Relaxed structures from a DFT study of the aqueous equilibrium [Au(H2O)2]⁺ + C3H4N2 ⇌ [Au(C3H4N2)(H2O)]⁺ + H2O; ligand, in any protonation state: pyrazole

They can include metastable forms and fragments. Learned potentials proposed many of the starting structures.

A dissolved species (1 Au, 3 C, 6 H, 2 N and 1 O atoms, charge +1, singlet), relaxed in B3LYP-D4 in a continuum of water:
13
pbc="F F F"
Au -0.904 -0.872 -1.31
C 0.82 0.842 2.056
C 1.597 1.507 1.115
C 1.145 1.044 -0.129
N 0.155 0.154 0.052
N -0.029 0.043 1.383
H 0.806 0.876 3.144
H 2.386 2.231 1.303
H 1.474 1.3 -1.134
O -1.963 -1.903 -2.776
H -0.738 -0.585 1.759
H -1.823 -2.867 -2.743
H -2.926 -1.77 -2.72

A dissolved species (1 Au, 3 C, 6 H, 2 N and 1 O atoms, charge +1, singlet), relaxed in B3LYP-D4 in a continuum of water:
13
pbc="F F F"
Au -0.185 1.391 -1.146
C -0.436 -2.083 1.113
C 0.743 -1.605 1.674
C 0.999 -0.393 1.017
N 0.033 -0.155 0.115
N -0.829 -1.19 0.186
H -1.02 -2.981 1.302
H 1.338 -2.071 2.455
H 1.817 0.313 1.143
O -0.428 2.975 -2.477
H -0.784 3.778 -2.056
H -1.651 -1.223 -0.415
H 0.403 3.243 -2.909

A dissolved species with 12 outer waters (1 Au, 3 C, 30 H, 2 N and 13 O atoms, charge +1, singlet), relaxed in B3LYP-D4 in a continuum of water:
49
pbc="F F F"
Au 1.84 1.369 -0.066
C 3.925 1.839 3.481
C 4.831 2.53 2.681
C 4.282 2.491 1.392
N 3.118 1.819 1.42
N 2.916 1.429 2.693
H 3.925 1.615 4.546
H 5.762 2.998 2.989
H 4.655 2.904 0.457
O 0.525 0.917 -1.584
H 2.055 0.899 2.944
H 0.823 0.093 -2.076
H -0.375 0.671 -1.177
O -3.209 -1.313 -2.144
H -4.123 -1.083 -2.372
H -3.248 -2.222 -1.741
O 1.673 -2.365 -0.364
H 2.472 -1.871 -0.123
H 1.457 -2.056 -1.274
O -1.706 0.23 -0.481
H -2.186 0.958 -0.008
H -2.346 -0.25 -1.062
O -0.704 1.747 -4.062
H -1.45 2.352 -3.931
H -0.256 1.709 -3.194
O -2.78 2.222 0.995
H -2.977 3.035 0.505
H -1.975 2.433 1.535
O -3.245 -3.758 -1.006
H -2.807 -3.724 -0.115
H -2.735 -4.407 -1.514
O -0.382 -1.461 1.205
H -0.886 -0.853 0.609
H 0.376 -1.784 0.654
O -0.519 2.653 2.477
H -0.188 1.764 2.751
H 0.17 2.993 1.885
O -2.042 -3.614 1.438
H -1.443 -2.824 1.409
H -2.675 -3.427 2.148
O 1.052 -1.33 -2.869
H 0.192 -1.326 -3.381
H 1.761 -1.324 -3.53
O -1.288 -0.997 -4.13
H -1.999 -1.14 -3.464
H -1.188 -0.018 -4.181
O 0.487 0.17 3.156
H 0.257 -0.213 4.015
H 0.178 -0.479 2.464
